Relaxed structures: amorphous C65B25H10 at 2.823 g/cm³

A learned potential made each cell by melting and quenching, and DFT then relaxed it at 0 K.

A cell of the glass, at a fixed density (B27C71H11), relaxed in r2SCAN+rVV10:
109
Lattice="8.7929 0 0 0 8.7929 0 0 0 8.7929" pbc="T T T"
H 8.297 2.246 0.005
C 8.533 8.233 0.109
C 4.835 7.305 0.279
C 2.08 7.94 0.29
C 7.288 0.198 0.419
C 4.243 6.02 0.365
H 0.998 2.445 0.811
C 2.051 4.62 0.843
C 6.547 3.71 0.88
H 8.692 7.635 0.994
B 1.038 1.3 1.102
B 5.003 3.833 1.117
C 3.432 1.981 1.196
C 8.519 5.482 1.238
B 7.092 5.046 1.344
C 4.476 8.305 1.26
B 2.991 5.893 1.383
C 3.03 8.48 1.428
B 7.748 1.333 1.512
C 4.74 5.374 1.645
C 2.232 7.252 1.64
C 6.757 8.713 1.756
C 5.372 0.283 1.928
C 2.514 1.1 1.922
B 0.541 4.304 1.915
C 7.155 2.755 1.957
C 4.254 2.791 2.057
C 6.133 5.83 2.167
B 2.311 4.406 2.345
B 0.049 6.239 2.499
B 0.273 0.931 2.598
C 8.376 3.338 2.719
C 1.248 7.192 2.731
C 4.975 1.341 2.875
B 5.891 2.591 2.998
C 3.314 3.414 3.036
B 7.598 8.673 3.003
B 4.107 5.683 3.108
C 0.436 8.37 3.24
B 2.457 2.164 3.329
C 6.57 6.249 3.401
C 0.039 2.125 3.528
B 1.439 4.996 3.673
C 7.969 6.035 3.8
C 4.397 7.034 3.841
B 3.931 0.809 3.92
B 8.371 4.467 3.871
C 4.115 4.363 4.022
H 6.246 4.459 4.025
C 5.508 3.673 4.092
B 1.767 6.648 4.161
C 5.692 6.946 4.244
C 1.281 2.483 4.294
C 7.158 0.528 4.39
C 3.68 8.143 4.438
C 7.768 1.786 4.456
C 0.599 8.064 4.682
C 1.01 3.897 4.75
C 3.381 1.682 5.123
H 3.654 2.709 5.087
B 8.757 6.664 5.051
C 2.391 7.733 5.076
C 1.855 1.652 5.427
C 8.399 3.892 5.377
B 1.891 5.173 5.371
C 7.612 2.675 5.531
B 5.972 3.153 5.506
C 3.523 4.827 5.468
C 6.617 0.062 5.559
B 1.425 0.159 5.589
C 6.144 7.44 5.551
H 7.034 6.804 5.76
H 3.421 3.9 6.032
B 4.01 8.299 6.181
C 0.559 5.833 6.265
C 4.145 1.15 6.378
C 5.441 1.959 6.503
C 5.771 4.517 6.525
C 4.575 5.51 6.465
C 8.405 4.713 6.584
C 5.042 7.112 6.563
C 2.447 8.016 6.587
H 8.705 1.219 6.712
C 6.582 0.962 6.799
C 7.829 1.859 6.799
C 1.997 2.247 6.784
H 8.243 7.89 6.909
C 7.006 4.968 7.302
C 5.485 3.228 7.437
B 1.93 0.522 7.542
C 3.118 1.524 7.453
C 1.594 3.323 7.494
C 0.286 3.924 7.711
H 2.853 6.329 7.707
C 0.791 6.405 7.653
C 2.107 7.107 7.755
C 8.346 7.263 7.808
C 8.028 2.815 7.931
B 4.17 5.073 7.941
B 7.019 6.457 7.86
C 5.745 7.519 7.977
C 6.257 0.215 8.098
C 6.806 3.602 8.194
C 4.37 3.506 8.42
H 5.405 0.764 8.494
C 3.523 2.279 8.648
B 2.626 3.668 8.571
C 1.041 0.202 8.782
B 0.666 5.176 8.785

A cell of the glass, at a fixed density (B27C70H11), relaxed in r2SCAN+rVV10:
108
Lattice="8.7623 0 0 0 8.7623 0 0 0 8.7623" pbc="T T T"
B 4.537 1.327 0.216
C 7.18 5.31 0.196
C 0.229 4.05 0.328
C 0.581 6.533 0.544
C 6.994 7.615 0.502
C 2.328 8.487 0.645
H 1.482 0.428 0.689
H 6.645 4.625 0.84
C 4.65 8.607 0.788
B 1.081 5.105 0.936
C 7.958 1.823 0.976
C 5.535 2.311 1.009
C 4.762 3.495 0.967
C 7.918 6.413 1.006
H 2.106 2.837 1.245
C 8.72 2.973 1.16
B 3.178 5.368 1.197
C 4.547 6.071 1.301
B 1.436 7.458 1.375
C 3.424 0.175 1.475
C 5.906 8.148 1.542
B 5.009 4.644 1.844
B 6.709 2.361 2.009
C 2.038 4.77 2.111
C 7.816 1.071 2.254
H 3.884 2.569 2.313
C 1.984 3.229 2.257
C 5.27 6.966 2.25
C 7.81 6.257 2.457
C 0.527 2.905 2.553
H 8.301 5.23 2.632
B 6.528 0.336 2.659
C 1.424 7.353 2.863
B 3.174 0.811 2.962
C 3.034 2.486 2.981
C 8.742 1.66 3.15
C 6.889 3.457 3.123
C 5.881 4.575 3.155
B 1.951 5.839 3.172
B 6.423 6.09 3.154
B 8.761 7.106 3.279
B 8.377 3.928 3.425
B 4.732 7.048 3.632
C 2.303 8.279 3.65
H 3.208 7.689 3.68
C 4.369 0.793 4.006
B 4.58 4.434 3.966
C 5.874 0.598 4.068
C 3.582 3.272 4.201
C 4.08 5.853 4.437
C 0.172 1.26 4.512
B 6.947 2.859 4.573
C 2.552 5.683 4.584
C 6.755 6.617 4.607
C 4.87 8.273 4.561
B 2.508 4.157 4.819
C 8.122 7.148 4.78
B 0.147 8.442 4.83
C 0.026 4.513 4.938
C 1.692 8.076 5.028
C 6.392 1.52 5.134
B 3.902 1.9 5.058
B 1.292 2.143 5.118
C 1.175 3.638 5.428
C 0.192 5.976 5.477
C 1.714 6.547 5.482
C 7.599 3.822 5.592
B 7.812 1.471 5.714
B 6.209 4.511 5.673
C 6.135 6.063 5.791
C 4.652 6.267 5.775
C 2.528 1.566 5.866
C 4.428 7.759 5.896
C 5.219 2.076 5.977
C 2.039 0.232 6.252
C 5.191 3.593 6.347
B 2.853 7.657 6.282
H 4.176 3.896 6.5
H 4.171 5.702 6.55
C 1.975 3.797 6.676
H 6.965 7.677 6.749
B 8.366 5.931 7.008
C 6.877 6.603 6.966
C 7.644 3.394 7.067
C 4.789 8.429 7.118
C 1.002 0.393 7.235
B 5.027 1.185 7.246
C 8.248 2.001 7.22
C 2.308 2.385 7.16
B 1.972 6.441 7.16
B 6.156 3.063 7.39
C 2.334 4.926 7.403
C 0.984 1.761 7.673
C 0.596 6.838 7.835
C 0.131 8.224 7.783
C 8.121 4.538 7.973
H 4.545 5.586 8.009
B 2.849 7.754 8.089
C 3.456 2.222 8.175
C 6.041 1.832 8.347
C 6.385 6.441 8.349
C 4.425 7.743 8.336
C 7.46 1.302 8.423
C 7.759 8.608 8.485
C 3.031 4.641 8.583
C 4.949 6.369 8.63
H 0.997 1.834 8.745
C 3.772 3.466 8.747

A cell of the glass, at a fixed density (B27C71H11), relaxed in r2SCAN+rVV10:
109
Lattice="8.7929 0 0 0 8.7929 0 0 0 8.7929" pbc="T T T"
C 5.326 0.897 0.065
B 7.184 4.328 0.089
C 3.838 5.69 0.113
C 0.94 4.104 0.21
C 1.21 8.435 0.181
C 1.54 2.726 0.391
C 5.18 5.598 0.401
C 1.666 7.004 0.512
B 5.656 2.293 0.732
B 2.961 3.53 0.737
B 3.154 6.872 0.741
B 6.908 7.415 0.938
C 4.37 3.007 1.017
C 8.305 6.309 0.966
B 8.077 0.485 1.096
B 6.955 3.228 1.27
C 0.789 0.369 1.482
B 5.497 0.441 1.545
B 1.036 1.91 1.609
C 5.752 6.236 1.55
C 0.876 6.344 1.592
H 7.971 2.793 1.676
H 2.643 4.326 1.656
B 1.028 4.77 1.668
B 7.206 5.86 1.889
C 6.892 8.745 1.897
H 6.336 4.108 1.963
B 5.438 3.145 2.116
H 3.661 1.403 2.21
B 3.106 8.168 2.301
C 4.183 0.452 2.375
C 3.458 6.67 2.399
C 4.779 6.303 2.604
C 1.476 8.438 2.691
C 1.11 6.962 2.92
H 7.1 8.465 2.925
C 1.171 2.653 2.957
H 7.574 2.284 3.101
C 0.888 4.095 3.198
C 7.571 5.992 3.381
C 2.399 6.275 3.465
C 2.053 1.894 3.73
C 5.602 2.937 3.671
B 4.735 4.241 3.831
C 0.007 6.672 3.826
C 4.517 0.294 3.886
C 1.648 0.531 3.856
C 7.16 2.884 3.895
C 5.121 5.792 3.896
H 5.44 8.503 3.908
C 2.032 4.774 4.011
B 4.579 1.815 4.063
B 8.103 4.277 4.109
C 6.471 6.198 4.186
H 8.363 0.258 4.256
C 3.311 3.936 4.316
C 3.179 2.434 4.516
C 2.815 6.99 4.735
B 3.451 8.367 4.807
B 7.395 1.992 5.111
H 5.992 4.154 5.119
C 0.266 6.715 5.124
C 7.931 0.543 5.208
B 4.196 6.121 5.215
B 1.538 0.366 5.408
C 6.581 6.832 5.475
B 6.708 8.45 5.549
C 3.461 4.765 5.645
C 1.963 5.044 5.571
C 1.665 6.589 5.664
C 7.893 4.786 5.775
C 2.964 0.355 6.032
C 3.126 1.926 6.005
C 7.92 6.336 6.009
C 6.514 4.191 6.051
C 0.236 0.403 6.335
C 5.348 6.357 6.307
C 5.726 0.404 6.387
C 6.824 2.796 6.434
B 5.617 1.882 6.504
H 4.798 8.681 6.534
C 1.43 4.123 6.619
B 2.038 2.663 6.776
C 8.167 2.698 6.813
C 8.74 4.04 6.766
C 4.251 2.597 6.929
C 4.127 4.175 6.906
C 5.527 4.885 6.929
C 1.614 7.221 7.019
C 0.369 8.02 7.33
C 2.751 8.285 7.275
C 0.064 1.527 7.403
C 7.998 6.986 7.43
B 5.297 7.192 7.611
B 6.499 0.341 7.917
C 1.509 1.835 7.955
C 1.852 4.817 7.956
C 1.367 6.213 8.084
C 8.505 4.483 8.214
C 3.286 4.628 8.156
C 6.722 7.543 8.152
C 3.93 7.728 8.182
C 2.236 0.505 8.324
C 5.976 4.951 8.326
C 8.647 5.995 8.311
C 7.798 1.108 8.449
B 4.413 2.144 8.44
H 7.414 2.091 8.73
B 3.796 0.331 8.785

A cell of the glass, at a fixed density (B28C71H10), relaxed in r2SCAN+rVV10:
109
Lattice="8.8177 0 0 0 8.8177 0 0 0 8.8177" pbc="T T T"
C 5.514 1.314 0.121
B 5.241 3.909 0.276
B 0.371 2.697 0.383
C 4.531 2.52 0.519
C 7.974 6.01 0.497
C 0.499 5.588 0.632
B 1.022 7.722 0.606
C 3.162 0.036 0.669
C 2.581 7.473 0.67
H 0.235 0.734 0.91
C 1.795 2.577 0.861
C 7.188 3.757 1.105
C 5.635 6.369 1.058
B 7.412 8.341 1.222
C 6.219 0.516 1.35
C 8.134 2.869 1.424
C 2.767 5.181 1.412
C 7.094 6.774 1.363
C 5.245 4.932 1.488
C 0.129 8.63 1.488
C 1.344 5.408 1.746
B 4.652 7.236 1.802
C 3.164 6.72 1.852
B 4.443 2.351 2.083
B 3.552 0.46 2.175
B 6.903 1.653 2.211
C 1.864 2.263 2.187
C 6.458 4.412 2.198
C 5.052 8.667 2.228
B 3.954 4.831 2.325
H 7.339 6.783 2.438
H 7.107 5.205 2.524
C 3.119 2.043 2.745
H 0.33 6.816 2.66
C 0.744 0.224 2.805
C 8.23 2.371 2.794
C 5.749 2.289 2.918
C 0.734 1.778 3.007
C 1.107 6.109 2.975
C 2.441 6.901 3.166
B 2.194 8.472 3.241
C 6.247 3.575 3.424
B 5.368 8.218 3.673
H 7.648 8.491 3.677
C 3.979 4.729 3.868
H 6.791 5.855 3.931
B 3.121 1.242 4.002
B 5.7 1.161 4.001
H 0.988 2.055 4.021
C 7.748 3.232 3.96
H 3.219 4.003 4.18
B 3.429 6.246 4.208
B 0.631 8.383 4.198
B 0.337 5.801 4.264
C 5.363 4.296 4.435
C 4.644 7.15 4.536
B 6.833 8.676 4.514
C 2.055 0.358 4.749
C 8.526 4.417 4.709
C 4.403 1.15 4.778
C 6.323 5.409 4.807
H 1.064 0.827 5.072
C 0.318 7.146 5.111
C 7.3 2.493 5.15
C 6.797 1.256 5.306
H 2.647 6.064 5.342
C 5.646 6.509 5.445
B 4.258 8.476 5.421
C 1.003 4.17 5.586
B 2.145 3.247 5.7
C 7.4 4.791 5.684
C 6.56 7.665 5.735
C 5.236 3.543 5.815
B 1.871 7.027 5.811
C 2.738 8.361 5.806
C 4.612 2.092 5.943
C 6.823 3.465 6.166
C 7.892 7.191 6.283
C 3.134 2.224 6.368
C 5.839 1.181 6.506
C 5.537 8.526 6.506
B 2.42 0.794 6.587
C 4.562 4.534 6.746
C 4.904 5.921 6.652
B 0.677 5.32 6.779
C 7.938 5.697 6.773
B 1.092 3.7 7.225
C 1.556 6.674 7.292
C 8.26 8.107 7.363
C 2.755 3.113 7.498
C 4.281 6.764 7.527
C 7.21 3.007 7.573
C 1.335 0.547 7.681
C 7.781 0.586 7.734
C 0.135 1.345 7.683
C 8.748 2.764 7.71
C 3.587 4.277 7.698
C 6.552 1.535 7.775
C 0.795 7.899 7.831
C 5.165 7.946 7.795
C 7.161 5.617 8.093
B 1.394 5.239 8.241
B 2.886 6.643 8.191
B 5.819 6.585 8.321
C 6.731 4.067 8.536
B 4.569 0.13 8.734
B 2.388 1.043 8.735
C 2.88 5.097 8.711
C 2.991 2.437 8.816

A cell of the glass, at a fixed density (B27C70H11), relaxed in r2SCAN+rVV10:
108
Lattice="8.7623 0 0 0 8.7623 0 0 0 8.7623" pbc="T T T"
C 6.701 0.916 0.144
B 7.088 8.194 0.176
H 7.716 1.377 0.333
C 0.629 2.741 0.342
C 3.855 4.068 0.297
B 3.507 7.906 0.349
C 1.006 5.134 0.42
B 4.592 6.524 0.391
C 4.411 1.21 0.502
B 6.338 3.768 0.51
B 1.565 1.534 0.713
C 7.028 5.123 0.743
B 0.776 7.813 0.704
C 0.888 3.953 1.122
C 5.726 1.393 1.21
C 0.908 6.308 1.245
C 3.58 0.27 1.41
C 5.859 2.811 1.599
C 3.684 4.556 1.598
H 7.345 8.013 1.705
C 3.658 6.064 1.806
C 2.273 0.91 1.917
H 8.204 1.851 1.88
C 7.467 5.44 2.01
C 1.072 8.586 2.135
C 2.147 6.329 2.188
C 8.569 6.274 2.201
B 4.733 6.994 2.385
C 5.682 0.599 2.531
B 4.652 3.435 2.545
B 2.684 3.842 2.513
C 1.052 4.054 2.539
H 5.859 6.695 2.648
C 4.402 8.524 2.593
B 6.481 3.451 2.748
B 6.895 8.489 2.758
C 8.42 1.821 2.936
C 1.803 7.59 2.865
C 1.862 5.143 3.094
C 3.385 2.719 3.19
C 7.052 4.699 3.242
C 0.267 0.488 3.291
H 5.606 1.329 3.331
H 4.891 5.352 3.337
B 2.606 1.296 3.425
H 7.45 1.841 3.434
B 0.351 3.081 3.479
C 5.469 4.46 3.611
B 8.566 6.944 3.583
C 3.595 0.148 3.83
C 7.916 8.322 3.865
C 2.206 7.996 4.145
C 1.343 0.56 4.436
H 4.652 6.841 4.46
B 7.861 4.765 4.641
B 2.388 5.338 4.556
H 6.218 2.29 4.738
B 3.116 2.676 4.701
C 0.161 3.502 4.909
C 8.635 6.215 4.913
C 4.388 0.566 4.978
B 5.449 4.383 5.149
C 2.409 6.833 5.051
C 2.987 4.089 5.299
C 5.26 7.144 5.315
C 7.84 8.505 5.441
C 5.443 8.6 5.373
C 1.175 6.023 5.531
C 3.973 1.821 5.579
C 6.766 1.987 5.629
B 1.328 4.252 5.582
B 6.516 6.358 5.616
B 8.246 2.408 5.722
B 0.454 0.484 5.841
C 6.703 4.832 5.767
C 7.812 7.071 5.911
C 6.606 0.499 5.991
C 4.204 4.172 6.109
H 3.233 8.424 6.139
C 3.041 7.359 6.267
C 4.634 2.77 6.583
C 4.413 6.793 6.587
C 6.039 2.44 6.927
C 0.137 1.874 7.023
H 8.23 4.562 7.048
C 4.313 5.345 6.987
C 1.107 6.295 7.002
B 3.71 1.506 7.103
C 1.457 4.016 7.062
C 7.159 4.671 7.186
C 2.076 7.229 7.318
C 0.498 0.417 7.419
B 8.246 6.843 7.438
C 6.092 1.012 7.501
C 1.276 2.716 7.623
C 1.255 5.127 7.833
C 4.693 0.51 7.857
C 2.448 1.869 7.913
C 6.757 3.368 7.856
B 4.859 7.645 7.867
C 1.702 0.586 8.244
C 7.166 5.848 8.211
B 8.037 2.502 8.259
C 4.282 5.203 8.323
C 8.496 8.121 8.284
C 2.15 7.976 8.51
B 3.666 2.521 8.68
C 6.127 6.992 8.667
